Relaxed structures: amorphous SiO2/HfO2 with an oxide layer of 75% Be and 25% Na

Each slab has the added oxide between SiO2 below and HfO2 above. Learned potentials melted, quenched and relaxed it. DFT then relaxed only its middle, for up to 12 steps.

A slab (Be6Hf24Na2O103Si24), relaxed in r2SCAN:
159
Lattice="10.5 0 0 0 10.5 0 0 0 28" pbc="T T F"
O 0.076 7.246 5.265
O 2.615 6.814 5.441
O 3.907 4.44 5.846
O 7.717 6.801 5.794
O 5.443 2.107 5.932
O 1.752 9.341 5.907
O 6.523 4.466 5.983
Si 1.427 7.761 6.017
O 3.986 0.092 6.091
O 5.176 6.732 6.083
Si 9.23 7.217 6.194
Si 3.738 6.014 6.274
O 6.92 10.473 6.277
Si 5.208 3.607 6.409
O 9.103 8.836 6.38
Si 5.449 0.635 6.611
Si 6.545 5.991 6.55
Si 2.524 10.424 6.839
Si 8.323 10.082 7.048
O 1.488 1.186 7.064
O 9.348 0.839 7.25
O 9.539 5.99 7.238
O 10.342 3.313 7.279
O 1.266 7.563 7.633
Si 0.108 1.765 7.759
O 3.376 6.123 7.858
O 5.057 3.62 8.025
Si 10.142 4.735 8.059
O 5.37 0.556 8.23
O 6.45 5.825 8.201
O 2.964 9.984 8.357
O 7.96 9.428 8.474
Si 2.001 6.512 8.629
O 1.083 5.178 8.669
Si 5.653 4.68 9.088
Si 4.172 0.146 9.236
O 9.247 4.635 9.345
O 0.117 1.761 9.385
Na 7.292 1.759 9.406
O 6.918 3.977 9.843
Si 6.889 9.218 9.794
O 5.182 9.425 9.813
O 3.653 1.489 9.991
O 2.292 7.141 10.052
O 7.275 7.762 10.246
O 4.536 4.215 10.29
Si 8.313 4.311 10.579
O 7.3 10.47 10.806
Si 10.322 2.025 10.975
Si 4.328 2.694 10.952
O 8.899 2.889 11.126
O 5.736 1.944 11.29
Be 7.594 7.183 11.607
O 0.979 2.906 11.698
O 8.183 5.443 11.687
Si 2.376 7.195 11.694
O 10.028 0.764 11.88
Si 6.369 0.607 12.027
O 3.734 8.028 12.011
O 1.024 8.013 12.205
O 3.475 2.762 12.316
O 2.375 5.775 12.368
O 5.328 9.98 12.476
O 6.384 7.463 12.647
O 8.783 7.701 12.671
Si 5.06 8.401 12.852
Si 1.988 2.736 12.975
Be 8.871 5.512 13.134
Si 10.325 7.51 13.181
O 7.195 1.187 13.259
O 10.394 5.847 13.299
Hf 9.128 1.318 13.626
Be 1.543 5.498 13.638
Be 7.591 7.447 13.795
O 1.664 1.404 13.865
O 1.812 3.933 14.061
O 7.799 5.776 14.22
O 4.847 8.307 14.435
O 10.436 8.108 14.67
O 9.335 10.342 14.658
O 9.29 2.9 14.835
O 6.047 3.86 14.977
O 1.926 6.216 15.083
O 7.494 8.276 15.067
O 4.384 0.564 15.197
Si 6.894 5.158 15.439
Be 4.346 9.481 15.434
Be 5.998 7.901 15.558
O 2.749 9.366 15.584
Hf 2.19 0.825 15.696
Hf 5.259 2.228 15.826
Hf 2.191 4.355 16.086
Hf 1.447 7.959 16.052
O 3.325 2.568 16.186
O 6.129 6.383 16.186
Hf 8.915 9.134 16.218
O 5.334 8.956 16.598
O 0.551 10.173 16.619
O 7.717 0.161 16.727
Hf 9.559 3.486 16.677
O 7.881 4.733 16.706
O 0.922 2.314 16.805
O 3.799 5.053 16.825
O 0.41 4.934 16.903
O 10.219 7.688 17.246
O 5.936 2.172 17.61
O 2.244 7.305 17.805
O 7.568 8.138 17.806
Si 6.059 8.802 18.014
O 9.087 2.342 18.191
Hf 0.346 0.83 18.34
Hf 7.204 6.121 18.328
Hf 7.477 1.083 18.414
Hf 3.85 6.154 18.445
Hf 0.431 6.261 18.481
O 5.4 7.507 18.724
Na 3.792 2.27 18.758
O 2.078 0.221 18.869
O 5.641 5.017 18.91
O 9.095 5.421 18.892
O 5.95 10.149 18.89
O 9.178 10.325 18.93
O 2.122 5.045 18.966
O 0.383 1.074 20.58
O 3.873 1.073 20.58
O 7.379 1.069 20.578
O 0.386 6.321 20.561
O 3.869 6.321 20.562
O 7.379 6.315 20.559
O 0.381 3.791 20.773
O 3.881 3.792 20.773
O 7.381 3.787 20.764
O 0.384 9.045 20.763
O 3.879 9.046 20.763
O 7.381 9.041 20.757
Hf 5.632 4.903 21.047
Hf 9.131 4.902 21.047
Hf 2.131 4.909 21.052
Hf 2.131 10.165 21.061
Hf 5.631 10.159 21.055
Hf 9.133 10.159 21.056
Hf 0.383 7.569 22.148
Hf 3.879 7.57 22.148
Hf 7.381 7.567 22.143
Hf 0.381 2.322 22.167
Hf 3.881 2.322 22.167
Hf 7.381 2.32 22.163
O 2.13 1.026 22.543
O 5.631 1.024 22.533
O 9.131 1.022 22.535
O 2.129 6.276 22.526
O 5.629 6.274 22.513
O 9.132 6.272 22.515
O 2.131 3.471 22.586
O 5.634 3.468 22.586
O 9.127 3.467 22.585
O 2.131 8.719 22.58
O 5.633 8.715 22.575
O 9.13 8.712 22.573

A slab (Be6Hf24Na2O103Si24), relaxed in r2SCAN:
159
Lattice="10.5 0 0 0 10.5 0 0 0 28" pbc="T T F"
O 3.533 9.895 5.407
O 1.272 0.677 5.496
O 3.287 2.171 5.463
O 9.991 2.781 5.85
O 3.229 7.18 5.756
Si 2.821 0.724 6.01
O 2.45 4.68 5.973
O 9.232 0.253 6.199
O 5.011 3.895 6.15
Si 0.002 1.269 6.257
O 7.404 2.807 6.306
Si 3.462 3.5 6.37
Si 3.416 8.642 6.437
Si 2.376 6.126 6.668
Si 8.826 3.444 6.778
O 0.836 6.633 6.83
O 8.62 5.064 6.877
Si 6.089 3.212 7.154
O 1.993 8.897 7.233
O 7.237 9.408 7.324
O 4.726 8.61 7.371
Si 8.752 9.887 7.498
O 3.221 0.674 7.616
O 6.768 6.92 7.57
O 9.786 8.64 7.671
O 0.48 1.343 7.816
Si 0.744 7.982 7.76
O 5.498 1.942 7.976
O 3.233 3.182 7.969
Si 7.53 5.58 7.992
Si 6.188 8.374 7.988
O 6.457 4.384 8.205
O 3.021 6.167 8.183
O 9.069 2.975 8.32
Si 3.953 1.817 8.518
O 8.807 0.345 8.818
Si 9.789 1.639 8.877
O 1.035 7.613 9.293
O 8.202 5.728 9.504
Si 2.513 6.931 9.554
O 6.171 8.535 9.598
O 3.542 8.134 9.842
O 3.796 1.588 10.07
O 0.048 1.915 10.247
Na 8.569 8.186 10.187
O 10.458 4.844 10.53
Si 4.874 8.584 10.62
O 2.373 5.943 10.761
Be 1.385 4.838 10.869
Si 8.953 5.164 10.903
O 4.696 10.091 11.108
Si 1.032 2.107 11.496
O 2.031 3.483 11.485
Si 3.69 0.838 11.633
O 2.006 0.85 11.66
O 8.397 3.849 11.747
O 5.201 7.428 11.722
O 8.784 6.478 11.86
O 8.312 1.156 12.027
O 4.213 4.957 12.11
O 9.018 9.044 12.195
O 4.152 2.258 12.441
Si 8.863 2.523 12.616
Si 3.354 3.664 12.576
Si 4.204 6.505 12.626
O 0.039 2.489 12.71
Be 8.373 10.317 12.756
O 2.963 7.565 12.934
Si 9.242 7.625 12.953
O 3.71 10.451 13.225
O 0.242 7.316 13.428
Be 3.409 8.97 13.747
Be 1.597 7.795 13.757
O 2.741 4.007 14.018
O 4.815 6.28 14.122
O 8.63 2.564 14.246
O 8.238 7.634 14.231
O 7.816 10.302 14.244
O 6 2.091 14.616
O 4.808 8.832 14.648
Na 0.412 3.849 14.704
O 2.174 8.819 14.825
Hf 4.665 0.54 14.887
O 6.861 4.825 14.918
O 3.192 1.85 15.29
Si 4.974 7.349 15.276
Be 3.196 3.518 15.449
Si 6.093 3.527 15.407
Hf 7.867 1.325 15.588
Hf 7.784 8.756 15.758
O 6.342 7.245 16.141
O 4.673 3.778 16.158
O 6.329 10.466 16.265
O 9.465 4.357 16.41
O 3.921 7.163 16.518
O 8.969 10.343 16.524
Hf 7.796 5.417 16.63
O 7.035 3.081 16.704
O 2.251 3.72 16.736
O 3.837 10.469 16.727
O 8.79 7.187 16.761
Hf 2.477 8.727 16.835
Hf 2.35 1.606 17.09
O 1.131 7.462 17.232
O 0.38 1.962 17.269
O 1.413 10.268 17.646
Be 2.317 4.792 17.884
O 6.229 5.3 18.041
Hf 10.006 0.171 18.222
Hf 10.081 3.626 18.155
Hf 5.293 10.347 18.224
Hf 5.241 3.43 18.258
Hf 10.112 6.923 18.281
Hf 5.113 7.029 18.261
O 6.301 8.644 18.353
O 6.024 1.653 18.527
O 0.913 5.116 18.461
O 3.504 2.026 18.63
O 3.662 5.193 18.637
O 3.693 8.691 18.648
O 8.799 5.269 18.687
O 8.955 1.833 18.762
O 9.344 8.794 18.762
O 4.854 0.03 20.342
O 4.855 3.527 20.342
O 4.856 7.029 20.338
O 10.106 0.02 20.356
O 10.108 3.522 20.358
O 10.107 7.024 20.359
O 2.328 0.024 20.537
O 7.58 0.033 20.549
O 2.33 3.527 20.54
O 7.582 3.53 20.547
O 2.327 7.027 20.536
O 7.584 7.032 20.547
Hf 3.447 1.776 20.823
Hf 8.698 1.78 20.843
Hf 3.446 5.279 20.823
Hf 8.699 5.28 20.843
Hf 3.446 8.777 20.821
Hf 8.698 8.782 20.841
Hf 0.866 0.022 21.936
Hf 6.106 0.032 21.93
Hf 0.867 3.523 21.938
Hf 6.108 3.531 21.93
Hf 0.866 7.024 21.938
Hf 6.108 7.031 21.927
O 4.817 1.783 22.299
O 10.075 1.773 22.311
O 4.815 5.284 22.297
O 10.071 5.272 22.316
O 4.815 8.781 22.295
O 10.071 8.78 22.315
O 2.017 1.773 22.355
O 7.258 1.783 22.365
O 2.013 5.278 22.355
O 7.255 5.282 22.36
O 2.015 8.771 22.355
O 7.255 8.783 22.361

A slab (Be6Hf24Na2O103Si24), relaxed in r2SCAN:
159
Lattice="10.5 0 0 0 10.5 0 0 0 28" pbc="T T F"
O 6.418 1.572 5.471
O 6.151 4.342 5.497
O 4.098 6.416 5.472
O 1.29 6.825 5.516
O 8.534 3.008 5.644
O 9.166 7.465 5.616
O 7.341 9.453 5.777
O 0.769 2.7 6.043
Si 6.956 3.012 6.04
O 6.619 6.899 6.048
O 4.811 10.078 6.036
O 10.021 4.987 6.106
Si 5.498 5.743 6.104
Si 6.309 0.128 6.23
Si 10.364 6.546 6.246
Si 2.75 7.057 6.211
Si 7.791 7.989 6.331
O 2.774 8.665 6.442
O 2.642 0.963 6.501
Si 9.867 3.431 6.451
Si 3.431 10.082 6.864
Si 2.055 2.389 6.999
O 3.116 3.634 7.019
O 5.06 5.32 7.611
O 2.64 6.227 7.605
O 6.863 2.955 7.673
O 6.517 0.387 7.815
O 10.346 6.828 7.857
O 8.091 8.083 7.938
O 9.66 3.035 8.026
Si 3.524 4.917 7.963
O 3.594 10.123 8.471
O 1.585 2.335 8.557
Si 6.589 1.735 8.7
Si 9.029 7.041 8.777
O 8.13 5.674 8.951
O 5.078 2.174 9.211
Si 0.172 2.681 9.213
O 3.597 4.528 9.525
O 1.739 8.336 9.907
Si 2.996 9.512 9.906
O 10.252 1.387 10.031
O 7.447 1.573 10.067
Si 4.713 3.456 10.116
O 9.678 7.461 10.209
O 0.158 3.856 10.321
O 6.098 4.315 10.318
O 2.18 0.308 10.444
Si 7.345 5.37 10.374
O 4.115 8.911 10.823
Si 0.42 8.288 10.878
Na 3.956 6.719 10.991
Si 0.724 0.607 11.07
O 6.774 6.692 11.123
O 10.351 9.756 11.15
O 8.502 4.809 11.328
O 3.949 2.94 11.424
Si 9.69 3.805 11.62
Si 7.504 1.491 11.702
O 8.808 2.455 12.12
O 7.903 0.072 12.302
O 6.054 1.838 12.372
O 0.786 7.856 12.435
O 1.009 1.295 12.471
Si 4.447 2.089 12.726
Si 6.664 6.864 12.782
O 0.112 3.89 12.934
Na 4.623 9.273 12.928
O 3.577 0.79 13.15
O 5.103 6.437 13.094
O 6.769 8.45 13.142
Be 2.021 0.551 13.338
O 7.758 6.034 13.555
Si 7.806 9.625 13.622
Be 9.587 2.717 13.744
O 4.297 3.156 13.91
Be 1.09 4.609 13.896
Si 0.356 8.601 13.856
O 9.277 8.991 13.87
O 2.364 5.565 13.976
O 1.256 9.946 14.304
Be 7.627 4.775 14.393
Hf 4.32 5.033 14.362
O 8.583 3.607 14.528
O 9.792 1.489 14.741
O 7.073 10.375 14.862
O 0.621 7.472 15.014
O 6.246 4.67 15.108
Be 1.498 6.082 15.298
O 0.67 4.678 15.351
Be 8.735 2.536 15.617
Hf 0.326 0.628 16.243
O 3.945 4.912 16.297
Hf 6.028 0.623 16.445
O 7.374 2.363 16.465
O 4.666 9.713 16.628
O 9.602 9.485 16.666
O 4.749 2.204 16.822
O 9.88 2.574 16.869
O 1.918 1.492 17.013
Hf 5.877 3.948 16.953
O 1.757 6.354 17.023
Hf 0.276 7.796 17.098
O 9.403 6.015 17.172
Hf 0.326 4.457 17.299
O 1.646 9.262 17.349
O 5.861 5.873 17.66
O 7.128 0.449 18.091
Hf 3.581 5.724 18.127
Hf 3.457 9.404 18.147
Hf 3.236 2.382 18.248
O 2.051 4.112 18.257
Hf 8.471 2.35 18.365
Hf 7.752 6.05 18.441
O 7.234 7.937 18.392
Hf 8.452 9.448 18.423
O 7.249 3.989 18.452
O 4.036 7.61 18.742
O 9.677 0.68 18.82
O 4.51 3.993 18.782
O 4.126 0.651 18.884
O 9.72 3.984 18.918
O 9.888 7.891 18.872
O 3.215 2.387 20.471
O 8.464 2.387 20.474
O 3.215 5.889 20.472
O 8.464 5.888 20.474
O 3.215 9.387 20.471
O 8.465 9.385 20.473
O 0.492 2.384 20.674
O 5.743 2.386 20.669
O 0.492 5.884 20.672
O 5.743 5.886 20.668
O 0.493 9.385 20.671
O 5.743 9.387 20.668
Hf 4.632 0.637 20.956
Hf 9.882 0.632 20.959
Hf 4.631 4.137 20.954
Hf 9.88 4.134 20.96
Hf 4.63 7.636 20.954
Hf 9.88 7.634 20.959
Hf 1.968 2.384 22.059
Hf 7.217 2.385 22.059
Hf 1.968 5.883 22.059
Hf 7.217 5.885 22.059
Hf 1.969 9.383 22.058
Hf 7.216 9.385 22.058
O 3.265 0.636 22.428
O 8.514 0.635 22.431
O 3.263 4.136 22.427
O 8.513 4.137 22.432
O 3.264 7.636 22.43
O 8.513 7.636 22.433
O 0.823 0.633 22.484
O 6.072 0.637 22.481
O 0.822 4.134 22.487
O 6.072 4.137 22.482
O 0.824 7.634 22.483
O 6.072 7.637 22.48

A slab (Be6Hf24Na2O103Si24), relaxed in r2SCAN:
159
Lattice="10.5 0 0 0 10.5 0 0 0 28" pbc="T T F"
O 5.259 4.156 5.441
O 2.559 4.74 5.371
O 4.433 6.752 5.385
O 10.474 4.151 5.708
Si 4.066 5.213 5.819
O 2.59 8.597 5.818
O 5.955 1.586 5.926
O 5.133 9.379 5.881
O 7.864 3.404 6.119
O 10.284 9.016 6.096
Si 4.122 8.143 6.224
Si 6.244 3.152 6.305
Si 1.242 4.993 6.323
O 0.971 6.608 6.354
O 7.634 10.082 6.382
Si 6.064 0.06 6.539
Si 1.165 8.214 6.525
Si 9.262 3.897 6.783
Si 8.955 9.348 7.021
O 3.843 5.244 7.418
O 9.126 5.378 7.425
O 8.441 7.936 7.595
O 4.256 7.725 7.822
O 5.896 3.523 7.851
O 1.379 4.453 7.874
O 5.434 0.229 8.039
O 9.848 2.943 7.997
O 1.408 8.662 8.058
O 6.817 6.023 8.199
O 9.446 10.3 8.235
Si 8.358 6.497 8.275
Si 3.867 6.323 8.612
Si 6.134 4.733 8.912
Si 0.545 3.571 8.972
O 1.469 2.3 9.417
O 2.739 7.042 9.526
Si 5.923 0.5 9.615
O 7.523 1.003 9.621
O 4.838 5.484 9.59
Si 1.848 8.427 9.563
Si 8.937 0.128 9.743
O 8.889 6.404 9.81
O 2.158 10.01 9.914
O 6.876 4.141 10.209
O 0.028 4.394 10.239
Si 1.406 0.925 10.322
O 4.825 1.528 10.281
O 10.28 0.732 10.488
O 8.517 9.261 10.488
O 5.94 9.652 10.539
O 0.855 7.98 10.759
Si 9.508 5.431 10.905
Si 7.199 9.035 11.446
O 2.396 1.274 11.589
Si 3.891 1.996 11.567
O 3.705 3.57 11.685
Si 6.919 4.154 11.825
O 6.995 7.508 11.812
O 8.542 4.575 11.942
O 2.271 5.947 11.88
Si 1.189 7.073 12.083
O 10.228 6.2 12.167
O 6.786 2.661 12.386
Be 2.953 4.708 12.373
O 6.157 5.234 12.76
O 7.42 9.893 12.791
O 4.613 1.362 12.921
Be 6.729 6.785 13.124
Na 3.134 9.791 13.097
O 1.273 7.989 13.36
O 9.726 1.013 13.56
Si 5.916 2.059 13.652
Be 10.068 2.431 13.695
O 0.648 3.549 13.67
Hf 9.47 5.173 13.909
O 3.118 4.828 14.005
O 8.036 6.487 14.222
O 5.466 7.263 14.179
Be 0.567 8.897 14.4
Hf 8.373 10.444 14.425
O 5.486 3.342 14.538
O 8.88 3.293 14.539
Hf 4.923 5.217 14.613
O 6.721 1.161 14.693
O 1.563 10.025 14.776
O 9.549 8.758 14.854
Hf 1.813 3.864 15.301
O 0.231 5.688 15.267
Be 8.364 7.703 15.29
O 4.434 9.685 15.273
Si 5.499 8.449 15.366
O 7.113 8.798 15.559
O 2.737 2.173 15.717
Hf 2.673 0.2 16.11
Si 9.078 2.796 16.107
O 8.937 1.201 16.347
O 0.158 3.105 16.476
O 4.473 4.865 16.479
Na 5.996 2.572 16.612
O 5.016 7.6 16.669
O 8.011 3.72 16.87
O 8.599 6.912 16.853
O 1.234 7.99 17.005
O 1.798 4.913 17.219
Hf 0.206 6.346 17.187
O 1.044 0.409 17.36
Be 9.94 0.784 17.605
O 3.122 9.643 18.053
O 9.511 9.828 18.141
Hf 8.099 8.428 18.272
Hf 4.061 4.8 18.402
Hf 7.742 5.077 18.351
Hf 4.639 8.42 18.385
O 6.388 9.385 18.45
Hf 0.855 3.45 18.474
O 9.884 4.849 18.46
Hf 0.976 9.23 18.472
O 6.029 4.131 18.569
O 10.079 1.91 18.809
O 2.899 3.211 18.84
O 3.371 6.76 18.833
O 6.699 6.81 18.827
O 10.018 7.471 18.907
O 1.214 0.218 20.438
O 4.712 0.219 20.438
O 8.215 0.219 20.438
O 1.212 5.469 20.436
O 4.713 5.47 20.436
O 8.214 5.469 20.435
O 1.213 2.744 20.63
O 4.713 2.745 20.632
O 8.211 2.745 20.63
O 1.212 7.996 20.628
O 4.713 7.996 20.631
O 8.213 7.995 20.63
Hf 2.962 1.629 20.921
Hf 6.462 1.63 20.921
Hf 9.961 1.629 20.92
Hf 2.962 6.881 20.918
Hf 6.462 6.881 20.919
Hf 9.962 6.88 20.918
Hf 1.213 4.215 22.019
Hf 4.713 4.216 22.02
Hf 8.213 4.216 22.019
Hf 1.213 9.465 22.02
Hf 4.714 9.466 22.021
Hf 8.214 9.465 22.021
O 2.963 0.259 22.396
O 6.463 0.258 22.395
O 9.964 0.26 22.395
O 2.963 3.069 22.445
O 6.462 3.068 22.448
O 9.962 3.068 22.442
O 2.962 5.51 22.393
O 6.465 5.509 22.392
O 9.962 5.51 22.393
O 2.962 8.318 22.445
O 6.463 8.317 22.447
O 9.963 8.318 22.444

A slab (Be6Hf24Na2O103Si24), relaxed in r2SCAN:
159
Lattice="10.5 0 0 0 10.5 0 0 0 28" pbc="T T F"
O 8.712 0.802 5.483
O 3.571 0.845 5.65
O 0.924 1.578 5.598
O 3.072 6.178 5.639
O 9.361 3.34 5.725
O 2.744 3.464 5.739
O 8.337 8.736 5.924
O 6.132 10.405 5.881
O 0.664 5.128 6.046
Si 9.87 1.815 6.062
O 8.807 6.131 6.134
O 4.128 8.732 6.109
Si 2.43 1.911 6.167
Si 7.721 10.218 6.226
Si 2.249 4.91 6.287
Si 4.583 10.281 6.408
Si 9.651 4.77 6.468
Si 3.612 7.319 6.695
Si 8.448 7.494 6.965
O 4.711 6.505 7.573
O 9.931 1.533 7.666
O 7.008 7.413 7.659
O 2.352 7.602 7.704
O 2.51 1.845 7.794
O 7.852 10.403 7.839
O 2.392 4.998 7.912
O 4.439 0.126 8.011
O 9.295 4.494 8.041
O 9.434 7.773 8.242
O 7.606 2.42 8.335
O 6.715 4.896 8.423
Si 6.062 6.389 8.433
Si 8.604 1.15 8.52
Si 2.115 6.365 8.743
Si 3.667 1.329 8.812
Si 7.96 3.932 8.793
O 4.771 2.489 9.188
O 0.685 6.603 9.508
Si 10.127 7.81 9.646
O 0.335 9.297 9.944
O 9.091 0.869 10.027
O 3.099 6.54 10.004
O 5.984 6.747 10.045
O 3.239 0.5 10.102
O 8.245 3.887 10.388
Si 4.46 3.043 10.703
Si 10.182 0.024 10.847
O 2.824 2.966 10.821
O 0.269 3.184 10.757
O 4.883 4.571 10.836
O 8.974 7.681 10.787
Be 2.256 10.115 10.764
O 1.074 0.807 11.288
Si 5.501 5.947 11.41
O 2.727 8.842 11.415
Si 9.433 3.774 11.491
Si 2.92 7.258 11.46
Si 1.481 2.488 11.554
O 5.155 2.121 11.821
O 9.814 5.301 11.875
Na 4.687 10.2 11.931
O 4.353 6.876 12.145
O 9.401 9.875 12.072
O 1.686 6.563 12.264
Si 8.868 8.356 12.27
O 6.512 5.542 12.617
O 9.162 2.83 12.755
Si 0.231 6.184 12.851
O 7.399 8.548 12.938
O 1.644 2.864 13.106
O 9.883 7.522 13.216
Be 4.772 2.178 13.269
O 0.095 0.617 13.981
O 4.268 1.006 14.07
O 4.488 3.498 14.119
Be 1.319 3.931 14.127
O 0.48 5.245 14.142
Hf 6.257 4.377 14.264
Hf 8.921 1.678 14.45
O 7.165 2.736 14.459
Si 7.272 9.035 14.525
O 2.231 9.343 14.506
O 7.921 10.484 14.68
O 5.675 9.238 14.989
Si 1.108 10.381 14.961
Be 4.793 0.091 15.169
O 7.837 7.815 15.394
Be 2.483 8.096 15.353
Hf 3.32 2.426 15.533
O 1.832 3.874 15.565
O 1.795 1.106 15.843
O 1.225 7.337 15.832
Be 5.267 8.091 16.011
O 6.28 5.054 16.107
O 3.794 7.744 16.109
O 9.056 4.892 16.176
O 0.215 9.793 16.244
O 9.631 2.079 16.324
Hf 0.525 5.496 16.288
O 4.42 0.796 16.508
Hf 7.753 6.468 16.922
O 3.929 3.68 17.023
O 5.95 7.505 17.27
Hf 0.387 0.994 17.609
O 9.728 6.876 17.572
Hf 0.64 8.317 17.615
O 7.229 2.599 17.672
Hf 8.93 3.589 17.849
O 0.551 4.254 17.914
Hf 5.808 3.932 17.987
O 2.193 6.172 17.989
O 2.453 9.187 18.033
Hf 3.981 7.489 18.174
O 2.116 1.917 18.276
Hf 3.683 0.472 18.354
O 7.508 5.087 18.383
Hf 2.549 4.181 18.465
Na 7.296 0.514 18.643
O 10.259 9.741 18.679
O 4.608 5.556 18.799
O 4.829 9.335 18.83
O 9.864 2.117 18.87
O 4.84 2.195 18.876
O 3.455 3.99 20.444
O 8.709 4.008 20.444
O 3.46 7.479 20.45
O 8.712 7.508 20.442
O 3.454 0.503 20.453
O 8.707 0.497 20.452
O 5.979 0.5 20.647
O 0.732 4.002 20.645
O 5.984 3.999 20.631
O 0.739 7.502 20.642
O 5.985 7.496 20.633
O 0.733 0.499 20.658
Hf 4.863 2.251 20.934
Hf 10.12 2.252 20.936
Hf 4.864 5.746 20.928
Hf 10.119 5.754 20.929
Hf 4.871 9.245 20.931
Hf 10.119 9.249 20.941
Hf 2.204 0.497 22.041
Hf 7.451 0.501 22.032
Hf 2.204 3.997 22.033
Hf 7.448 4.004 22.024
Hf 2.203 7.493 22.035
Hf 7.453 7.499 22.024
O 3.494 2.25 22.41
O 8.739 2.258 22.398
O 3.493 5.737 22.404
O 8.74 5.758 22.395
O 3.495 9.241 22.398
O 8.743 9.25 22.407
O 1.053 2.252 22.466
O 6.301 2.256 22.457
O 1.05 5.752 22.462
O 6.298 5.75 22.453
O 1.055 9.244 22.471
O 6.304 9.247 22.456

A slab (Be6Hf24Na2O103Si24), relaxed in r2SCAN:
159
Lattice="10.5 0 0 0 10.5 0 0 0 28" pbc="T T F"
O 4.519 5.859 5.31
O 6.736 7.377 5.449
O 4.384 8.617 5.411
O 4.951 3.143 5.644
O 5.227 0.574 5.846
O 8.844 5.83 5.787
Si 5.155 7.275 5.833
O 8.979 3.137 5.986
O 2.621 10.382 6.099
O 0.638 4.596 6.243
Si 4.517 4.554 6.301
Si 4.161 9.939 6.318
Si 8.043 7.101 6.384
O 9.036 8.365 6.446
O 8.569 0.456 6.492
Si 9.541 4.578 6.503
O 1.422 2.11 6.554
Si 5.426 1.963 6.661
Si 8.461 1.982 7.008
O 3.075 4.313 6.994
Si 1.598 0.597 7.134
Si 1.624 3.633 7.108
O 6.899 2.22 7.227
Si 9.264 9.726 7.282
O 0.322 10.137 7.327
O 5.689 4.797 7.408
O 5.017 7.252 7.459
O 7.51 6.721 7.881
O 4.508 1.939 8.015
O 4.37 9.854 7.958
O 9.303 4.631 8.136
Si 6.006 6.187 8.18
O 9.339 2.092 8.389
O 2.257 0.732 8.613
O 1.1 3.578 8.661
O 8.564 9.489 8.75
Si 3.866 0.668 8.799
Si 10.008 3.449 9.021
O 5.796 6.082 9.758
O 4.368 0.507 10.278
Si 8.654 9.056 10.335
O 9.802 3.633 10.553
O 9.463 7.686 10.615
Na 0.926 1.39 10.805
O 6.566 3.845 10.967
Si 6.233 5.42 11.145
O 7.224 8.873 11.134
O 9.316 10.394 11.121
Si 4.337 0.91 11.85
Be 10.432 4.19 11.804
Na 0.9 7.888 11.802
O 3.03 1.891 11.893
Be 8.936 6.807 11.873
O 7.479 6.058 11.953
O 5.641 1.76 12.214
O 8.214 2.113 12.162
Si 6.787 2.858 12.236
O 4.984 5.561 12.192
O 0.964 3.296 12.404
Si 8.78 0.64 12.502
O 10.061 5.6 12.471
O 4.272 10.107 12.733
Si 7.371 8.772 12.791
O 2.474 6.462 13.038
O 1.621 9.826 12.956
Si 2.295 2.771 13.071
O 8.872 8.129 13.084
Si 3.736 5.509 13.318
Be 3.095 9.461 13.349
O 7.584 10.331 13.254
O 10.044 0.848 13.462
O 3.289 3.961 13.498
O 6.337 7.857 13.577
O 6.726 3.706 13.65
Si 0.964 0.337 14.053
Si 10.156 5.81 14.105
Hf 6.567 5.912 14.084
O 1.946 1.651 14.218
Be 2 7.407 14.197
O 0.427 7.237 14.429
O 3.124 8.464 14.523
O 4.592 5.947 14.595
O 8.642 6.205 14.582
Be 9.231 7.812 14.711
O 0.309 4.629 14.993
O 4.656 1.866 15.187
O 0.817 10.191 15.504
Hf 6.216 2.811 15.6
O 6.528 4.996 15.921
Be 3.471 1.408 16.051
O 9.065 8.527 16.121
O 6.036 8.787 16.101
Hf 4.092 8.593 16.267
Si 0.056 4.581 16.624
O 7.081 1.337 16.669
O 2.578 2.394 16.782
O 2.023 7.971 16.856
O 3.609 10.498 16.932
O 9.875 3.156 16.97
O 9.618 5.809 17.023
Hf 0.325 9.167 17.098
O 4.335 6.821 17.211
Hf 7.418 9.621 17.209
O 5.451 3.319 17.414
O 1.442 4.972 17.477
O 9.268 0.054 17.729
Hf 5.623 5.319 17.718
Hf 2.508 3.394 18.34
Hf 9.547 1.852 18.442
Hf 2.531 6.765 18.391
O 1.205 10.453 18.439
O 6.008 10.271 18.468
Hf 6.006 1.683 18.55
Hf 8.941 6.641 18.641
O 3.741 4.991 18.742
O 7.311 5.544 18.665
O 7.871 8.265 18.764
O 0.485 7.64 18.906
Hf 3.025 10.484 18.908
O 3.628 8.506 18.993
O 3.991 2.002 19.098
O 7.754 2.512 19.104
O 0.736 2.739 19.154
O 2.366 1.397 20.722
O 5.858 1.395 20.723
O 9.353 1.395 20.724
O 5.856 6.648 20.701
O 9.354 6.65 20.698
O 2.362 6.653 20.697
O 2.362 3.923 20.907
O 5.858 3.921 20.917
O 9.358 3.92 20.913
O 2.365 9.18 20.895
O 5.867 9.178 20.898
O 9.362 9.178 20.896
Hf 0.611 2.809 21.205
Hf 4.11 2.805 21.209
Hf 7.607 2.807 21.21
Hf 0.613 8.063 21.175
Hf 4.114 8.061 21.177
Hf 7.613 8.06 21.18
Hf 2.365 0.139 22.299
Hf 5.865 0.139 22.302
Hf 9.363 0.139 22.301
Hf 2.362 5.401 22.286
Hf 5.858 5.401 22.293
Hf 9.36 5.401 22.288
O 0.609 6.693 22.647
O 0.612 1.434 22.674
O 4.112 1.433 22.684
O 7.607 1.435 22.685
O 0.612 4.254 22.722
O 4.107 4.251 22.73
O 7.61 4.254 22.728
O 4.107 6.693 22.654
O 7.607 6.694 22.656
O 0.614 9.491 22.713
O 4.116 9.489 22.713
O 7.617 9.49 22.719
